Relaxed structures: P6/mmm SrAg5(0001) on Fm-3m CoSi2(111)

4 cells of SrAg5(0001) on 9 of CoSi2(111), with [2-1-10] along [10-1]; the film is strained by −1.2% and −1.2% in the plane and +1.1% along its normal. The learned potential PET-MAD placed the film on the substrate, for up to three pairs of terminations. DFT then relaxed up to 6 Å on each side of the interface, with the rest of the substrate held and the rest of the film rigid, and the same atoms of each slab alone.

The interface (60 Ag, 36 Co, 72 Si and 12 Sr atoms), relaxed in r2SCAN+rVV10:
180
Lattice="11.2598 0 0 -5.6299 9.7513 0 0 0 38.4" pbc="T T F"
Si -0.005 2.168 7.193
Si 3.748 2.168 7.193
Si 7.501 2.168 7.193
Si -1.882 5.418 7.193
Si 1.871 5.418 7.193
Si 5.625 5.418 7.193
Si -3.759 8.669 7.193
Si -0.005 8.669 7.193
Si 3.748 8.669 7.193
Co 1.872 3.248 7.81
Co 5.626 3.248 7.81
Co 9.379 3.248 7.81
Co -0.004 6.499 7.81
Co 3.749 6.499 7.81
Co 7.502 6.499 7.81
Co -1.881 9.749 7.81
Co 1.872 9.749 7.81
Co 5.626 9.749 7.81
Si 1.873 1.083 8.587
Si 5.626 1.083 8.587
Si 9.379 1.083 8.587
Si -0.004 4.333 8.587
Si 3.749 4.333 8.587
Si 7.503 4.333 8.587
Si -1.88 7.584 8.587
Si 1.873 7.584 8.587
Si 5.626 7.584 8.587
Si 3.75 0.002 10.111
Si 7.504 0.002 10.111
Si 11.257 0.002 10.111
Si 1.874 3.252 10.111
Si 5.627 3.252 10.111
Si 9.38 3.252 10.111
Si -0.003 6.502 10.111
Si 3.75 6.502 10.111
Si 7.504 6.502 10.111
Co 1.87 1.084 10.883
Co 5.623 1.084 10.883
Co 9.377 1.084 10.883
Co -0.007 4.334 10.883
Co 3.747 4.334 10.883
Co 7.5 4.334 10.883
Co -1.883 7.585 10.883
Co 1.87 7.585 10.883
Co 5.623 7.585 10.883
Si -0.003 2.168 11.65
Si 3.75 2.168 11.65
Si 7.503 2.168 11.65
Si -1.88 5.418 11.65
Si 1.873 5.418 11.65
Si 5.626 5.418 11.65
Si -3.757 8.669 11.65
Si -0.004 8.669 11.65
Si 3.75 8.669 11.65
Si 1.867 1.085 13.188
Si 5.626 1.088 13.184
Si 9.368 1.089 13.185
Si -0.015 4.343 13.184
Si 3.75 4.346 13.18
Si 7.5 4.33 13.189
Si -1.88 7.585 13.184
Si 1.869 7.59 13.179
Si 5.614 7.584 13.183
Co -0.013 2.174 13.937
Co 3.749 2.178 13.937
Co 1.864 5.424 13.936
Co -3.765 8.66 13.939
Co -0.002 8.675 13.947
Co 3.737 8.679 13.948
Co 7.496 2.161 13.968
Co -1.891 5.422 13.958
Co 5.629 5.419 13.955
Si 3.747 0.004 14.666
Si 7.498 0 14.735
Si 11.251 0.004 14.681
Si 1.869 3.255 14.682
Si 5.629 3.254 14.718
Si 9.373 3.253 14.704
Si -0.01 6.507 14.698
Si 3.75 6.504 14.682
Si 7.501 6.498 14.729
Si 7.499 2.14 16.249
Si -0.024 2.188 16.194
Si 3.774 2.197 16.195
Si -1.881 5.421 16.234
Si 1.87 5.419 16.195
Si 5.644 5.408 16.23
Si -3.76 8.633 16.194
Si 0.012 8.669 16.213
Si 3.738 8.675 16.214
Co 3.746 0.01 16.947
Co 0.001 0.005 16.982
Co 5.631 3.243 17.049
Co 9.385 3.241 17.012
Co 1.873 3.258 16.993
Co -0.019 6.502 17.011
Co 3.78 6.491 16.98
Co -3.75 6.498 17.084
Co 1.869 9.745 17.093
Si 1.881 1.083 17.383
Si 0.012 4.336 17.642
Si 3.73 4.342 17.637
Si 7.522 4.306 17.556
Si 1.899 7.523 17.55
Si -1.878 7.645 17.623
Si 5.625 7.621 17.617
Si 5.575 1.074 17.659
Si 9.417 1.087 17.659
Ag -1.024 2.983 19.642
Ag 1.807 4.361 19.579
Ag -3.853 7.783 19.615
Ag -1.131 9.492 19.62
Ag 4.767 9.53 19.632
Ag 4.66 3.027 19.66
Ag 1.675 8.22 19.824
Ag 7.341 4.843 19.886
Sr 7.452 1.601 20.112
Sr -0.976 6.179 20.189
Sr 4.456 6.275 20.186
Sr 1.794 1.368 20.382
Ag 4.606 1.418 22.032
Ag 10.211 1.414 22.049
Ag 3.187 3.856 22.045
Ag 1.76 6.294 22.014
Ag -2.45 8.692 22.035
Ag 5.987 8.689 22.042
Ag 0.37 3.842 22.054
Ag 5.983 3.871 22.138
Ag 8.818 3.866 22.1
Ag 0.33 8.754 22.121
Ag 3.184 8.759 22.087
Ag 7.395 6.308 22.198
Ag 4.549 3.04 24.379
Ag -1.056 3.05 24.374
Ag 7.423 4.625 24.416
Ag 1.78 4.686 24.354
Ag 1.758 7.903 24.371
Ag -3.878 7.996 24.393
Ag -1.066 9.559 24.378
Ag 4.613 9.55 24.368
Sr 7.394 1.394 24.483
Sr -1.057 6.307 24.502
Sr 4.595 6.299 24.501
Sr 1.758 1.452 24.554
Ag 4.582 1.423 26.7
Ag 10.212 1.423 26.7
Ag 0.357 3.862 26.701
Ag 3.175 3.863 26.7
Ag 5.987 3.862 26.701
Ag 8.805 3.863 26.7
Ag 1.767 6.299 26.7
Ag 7.397 6.299 26.7
Ag -2.458 8.738 26.701
Ag 0.36 8.739 26.7
Ag 3.172 8.738 26.701
Ag 5.99 8.739 26.7
Ag -1.049 3.054 28.979
Ag 4.581 3.054 28.979
Ag 1.771 4.677 28.979
Ag 7.401 4.677 28.979
Ag -3.864 7.929 28.979
Ag 1.766 7.929 28.979
Ag -1.044 9.553 28.979
Ag 4.586 9.553 28.979
Sr 1.77 1.426 29.096
Sr 7.4 1.426 29.096
Sr -1.045 6.302 29.096
Sr 4.585 6.302 29.096
Ag 4.577 1.427 31.257
Ag 10.207 1.427 31.257
Ag 0.352 3.866 31.257
Ag 3.168 3.865 31.259
Ag 5.981 3.866 31.257
Ag 8.798 3.865 31.259
Ag 1.762 6.303 31.257
Ag 7.392 6.303 31.257
Ag -2.463 8.742 31.257
Ag 0.353 8.74 31.259
Ag 3.167 8.742 31.257
Ag 5.983 8.74 31.259

The strained slab of P6/mmm SrAg5(0001) alone (60 Ag and 12 Sr atoms), relaxed in r2SCAN+rVV10:
72
Lattice="11.2598 0 0 -5.6299 9.7513 0 0 0 25.6" pbc="T T F"
Ag 4.593 3.045 7.056
Ag -1.061 3.079 7.056
Ag 1.735 4.705 7.056
Ag 7.386 4.666 7.056
Ag 1.752 7.918 7.056
Ag -3.896 7.957 7.056
Ag 4.595 9.544 7.056
Ag -1.058 9.578 7.056
Sr 7.402 1.421 7.297
Sr 1.757 1.451 7.296
Sr -1.077 6.325 7.296
Sr 4.571 6.299 7.296
Ag 4.571 1.435 9.391
Ag 10.201 1.435 9.379
Ag 0.348 3.873 9.388
Ag 3.164 3.874 9.364
Ag 5.979 3.873 9.389
Ag 8.794 3.873 9.38
Ag 1.755 6.311 9.392
Ag 7.385 6.311 9.378
Ag -2.467 8.75 9.382
Ag 0.349 8.749 9.373
Ag 3.164 8.747 9.38
Ag 5.979 8.749 9.387
Sr 1.756 1.43 11.722
Sr 7.382 1.439 11.722
Ag -1.075 3.065 11.676
Ag 4.548 3.074 11.675
Ag 1.779 4.67 11.675
Ag 7.404 4.68 11.676
Sr -1.054 6.307 11.722
Sr 4.572 6.314 11.722
Ag -3.884 7.94 11.676
Ag 1.74 7.95 11.675
Ag -1.042 9.546 11.675
Ag 4.582 9.555 11.676
Ag 4.572 1.433 13.984
Ag 10.202 1.433 13.984
Ag 0.348 3.872 13.985
Ag 3.166 3.873 13.984
Ag 5.978 3.872 13.985
Ag 8.796 3.873 13.984
Ag 1.758 6.309 13.984
Ag 7.388 6.309 13.984
Ag -2.467 8.748 13.985
Ag 0.351 8.749 13.984
Ag 3.163 8.748 13.985
Ag 5.98 8.749 13.984
Ag -1.058 3.063 16.263
Ag 4.572 3.063 16.263
Ag 1.762 4.687 16.263
Ag 7.392 4.687 16.263
Ag -3.873 7.939 16.263
Ag 1.757 7.939 16.263
Ag -1.053 9.563 16.263
Ag 4.577 9.563 16.263
Sr 1.761 1.436 16.38
Sr 7.391 1.436 16.38
Sr -1.054 6.312 16.38
Sr 4.576 6.312 16.38
Ag 4.567 1.437 18.541
Ag 10.197 1.437 18.541
Ag 0.342 3.876 18.541
Ag 3.158 3.874 18.543
Ag 5.972 3.876 18.541
Ag 8.788 3.874 18.543
Ag 1.753 6.313 18.541
Ag 7.383 6.313 18.541
Ag -2.473 8.751 18.541
Ag 0.343 8.75 18.543
Ag 3.157 8.751 18.541
Ag 5.973 8.75 18.543

The interface (60 Ag, 36 Co, 72 Si and 12 Sr atoms), relaxed in r2SCAN+rVV10:
180
Lattice="11.2598 0 0 -5.6299 9.7513 0 0 0 38.4" pbc="T T F"
Si -0.005 2.168 7.212
Si 3.748 2.168 7.212
Si 7.501 2.168 7.212
Si -1.882 5.418 7.212
Si 1.871 5.418 7.212
Si 5.625 5.418 7.212
Si -3.759 8.669 7.212
Si -0.005 8.669 7.212
Si 3.748 8.669 7.212
Co 1.872 3.248 7.83
Co 5.626 3.248 7.83
Co 9.379 3.248 7.83
Co -0.004 6.499 7.83
Co 3.749 6.499 7.83
Co 7.502 6.499 7.83
Co -1.881 9.749 7.83
Co 1.872 9.749 7.83
Co 5.626 9.749 7.83
Si 1.873 1.083 8.606
Si 5.626 1.083 8.606
Si 9.379 1.083 8.606
Si -0.004 4.333 8.606
Si 3.749 4.333 8.606
Si 7.503 4.333 8.606
Si -1.88 7.584 8.606
Si 1.873 7.584 8.606
Si 5.626 7.584 8.606
Si 3.75 0.002 10.13
Si 7.504 0.002 10.13
Si 11.257 0.002 10.13
Si 1.874 3.252 10.13
Si 5.627 3.252 10.13
Si 9.38 3.252 10.13
Si -0.003 6.502 10.13
Si 3.75 6.502 10.13
Si 7.504 6.502 10.13
Co 1.87 1.084 10.903
Co 5.623 1.084 10.903
Co 9.377 1.084 10.903
Co -0.007 4.334 10.903
Co 3.747 4.334 10.903
Co 7.5 4.334 10.903
Co -1.883 7.585 10.903
Co 1.87 7.585 10.903
Co 5.623 7.585 10.903
Si -0.003 2.168 11.67
Si 3.75 2.168 11.67
Si 7.503 2.168 11.67
Si -1.88 5.418 11.67
Si 1.873 5.418 11.67
Si 5.626 5.418 11.67
Si -3.757 8.669 11.67
Si -0.004 8.669 11.67
Si 3.75 8.669 11.67
Si 1.875 1.087 13.201
Si 5.622 1.072 13.204
Si 9.37 1.089 13.203
Si -0.008 4.334 13.204
Si 3.736 4.338 13.204
Si 7.508 4.34 13.204
Si -1.883 7.581 13.203
Si 1.868 7.581 13.204
Si 5.624 7.575 13.2
Co -0.008 2.162 13.963
Co 3.755 2.174 13.963
Co 7.488 2.175 13.962
Co -1.871 5.422 13.982
Co 1.853 5.423 13.981
Co 5.622 5.402 13.965
Co -0.008 8.65 13.979
Co -3.764 8.668 13.96
Co 3.75 8.67 13.958
Si 3.75 0 14.702
Si 7.498 0 14.697
Si 1.875 3.25 14.707
Si 9.374 3.25 14.709
Si 3.748 6.494 14.694
Si 7.501 6.493 14.703
Si 5.626 9.748 14.713
Si 5.625 3.247 14.754
Si -0.006 6.496 14.776
Si -0.001 2.151 16.218
Si 3.771 2.172 16.226
Si 7.488 2.173 16.226
Si 5.631 5.386 16.232
Si -3.762 8.658 16.215
Si 3.764 8.66 16.21
Si -1.867 5.413 16.26
Si 1.866 5.414 16.257
Si 0 8.64 16.254
Co 3.76 0.003 16.993
Co 7.507 0.002 16.984
Co 1.894 3.237 17.004
Co 9.369 3.236 17.007
Co 3.761 6.481 16.979
Co 7.502 6.478 16.994
Co 5.631 3.237 17.132
Co 5.633 9.741 17.051
Co 0.004 6.488 17.168
Si 5.638 1.027 17.637
Si 1.886 1.064 17.58
Si 9.383 1.063 17.582
Si 0.003 4.256 17.581
Si -1.926 7.61 17.594
Si 1.94 7.612 17.589
Si 5.632 7.573 17.6
Si 3.73 4.345 17.679
Si 7.537 4.339 17.684
Ag 4.198 2.304 19.55
Ag 7.017 2.309 19.558
Ag 1.429 2.471 19.647
Ag 5.613 4.724 19.608
Ag 4.094 7.051 19.626
Ag 7.13 7.05 19.641
Ag -2.681 9.579 19.617
Ag 2.646 9.585 19.613
Ag 9.786 2.478 19.654
Ag -0.02 4.795 19.941
Ag -1.376 7.139 19.909
Ag 1.333 7.143 19.893
Sr 5.603 9.61 21.359
Ag 2.762 1.468 21.939
Ag 8.421 1.478 21.936
Ag 5.613 3.078 21.93
Sr 2.808 4.723 21.939
Ag 5.596 6.397 21.946
Sr -0.027 9.615 21.893
Ag -0.011 2.997 22.028
Sr 8.406 4.731 21.954
Ag -2.917 8.035 22.01
Ag 2.881 8.023 22.003
Ag -0.025 6.373 22.166
Ag 1.39 2.277 24.292
Ag 4.196 2.292 24.252
Ag 7.008 2.289 24.262
Ag 9.815 2.282 24.284
Ag -0.02 4.703 24.323
Ag 5.599 4.725 24.25
Ag -1.455 7.181 24.329
Ag 1.409 7.18 24.323
Ag 4.209 7.168 24.285
Ag 6.998 7.165 24.278
Ag -2.846 9.617 24.278
Ag 2.792 9.616 24.274
Ag 2.789 1.478 26.583
Ag 8.419 1.478 26.583
Ag -0.025 3.103 26.583
Ag 5.604 3.103 26.583
Sr 2.79 4.728 26.583
Sr 8.42 4.728 26.583
Ag -0.026 6.353 26.583
Ag 5.604 6.353 26.583
Ag -2.84 7.978 26.583
Ag 2.789 7.978 26.583
Sr -0.025 9.604 26.583
Sr 5.605 9.604 26.583
Ag 1.384 2.29 28.886
Ag 4.196 2.29 28.887
Ag 7.014 2.29 28.886
Ag 9.826 2.29 28.887
Ag -0.028 4.726 28.889
Ag 5.602 4.726 28.889
Ag -1.431 7.166 28.886
Ag 1.381 7.166 28.887
Ag 4.199 7.166 28.886
Ag 7.011 7.166 28.887
Ag -2.842 9.602 28.889
Ag 2.787 9.602 28.889
Sr 2.789 4.733 30.975
Sr 8.419 4.733 30.975
Sr -0.026 9.609 30.975
Sr 5.604 9.609 30.975
Ag 2.788 1.483 31.221
Ag 8.417 1.483 31.221
Ag -0.027 3.107 31.222
Ag 5.603 3.107 31.222
Ag -0.027 6.359 31.221
Ag 5.602 6.359 31.221
Ag -2.842 7.983 31.222
Ag 2.788 7.983 31.222

The strained slab of P6/mmm SrAg5(0001) alone (60 Ag and 12 Sr atoms), relaxed in r2SCAN+rVV10:
72
Lattice="11.2598 0 0 -5.6299 9.7513 0 0 0 25.6" pbc="T T F"
Ag 1.378 2.277 7.052
Ag 4.193 2.277 7.056
Ag 7.008 2.277 7.052
Ag 9.823 2.277 7.056
Ag -0.03 4.715 7.056
Ag 5.6 4.715 7.056
Ag -1.437 7.152 7.052
Ag 1.378 7.152 7.056
Ag 4.193 7.152 7.052
Ag 7.008 7.152 7.056
Ag -2.845 9.59 7.056
Ag 2.785 9.59 7.056
Sr 2.786 4.714 9.158
Sr 8.416 4.714 9.158
Sr -0.029 9.59 9.158
Sr 5.601 9.59 9.158
Ag 2.773 1.471 9.325
Ag 8.403 1.471 9.325
Ag -0.016 3.081 9.325
Ag 5.614 3.081 9.325
Ag -0.042 6.347 9.325
Ag 5.588 6.347 9.325
Ag -2.831 7.957 9.325
Ag 2.799 7.957 9.325
Ag 1.38 2.276 11.607
Ag 4.194 2.276 11.597
Ag 7.009 2.276 11.607
Ag 9.824 2.276 11.597
Ag -0.028 4.714 11.597
Ag 5.602 4.714 11.597
Ag -1.435 7.152 11.607
Ag 1.38 7.152 11.597
Ag 4.195 7.152 11.607
Ag 7.009 7.152 11.597
Ag -2.843 9.589 11.597
Ag 2.787 9.589 11.597
Ag 2.788 1.463 13.904
Ag 8.418 1.463 13.904
Ag -0.027 3.088 13.904
Ag 5.603 3.088 13.904
Sr 2.788 4.713 13.904
Sr 8.418 4.713 13.904
Ag -0.027 6.338 13.904
Ag 5.603 6.338 13.904
Ag -2.842 7.963 13.904
Ag 2.788 7.963 13.904
Sr -0.027 9.589 13.904
Sr 5.603 9.589 13.904
Ag 1.383 2.276 16.207
Ag 4.195 2.275 16.208
Ag 7.012 2.276 16.207
Ag 9.825 2.275 16.208
Ag -0.029 4.711 16.21
Ag 5.601 4.711 16.21
Ag -1.432 7.151 16.207
Ag 1.38 7.151 16.208
Ag 4.197 7.151 16.207
Ag 7.01 7.151 16.208
Ag -2.844 9.587 16.21
Ag 2.786 9.587 16.21
Sr 2.788 4.718 18.296
Sr 8.418 4.718 18.296
Sr -0.027 9.594 18.296
Sr 5.603 9.594 18.296
Ag 2.786 1.468 18.541
Ag 8.416 1.468 18.541
Ag -0.028 3.093 18.543
Ag 5.601 3.093 18.543
Ag -0.029 6.344 18.541
Ag 5.601 6.344 18.541
Ag -2.843 7.968 18.543
Ag 2.786 7.968 18.543
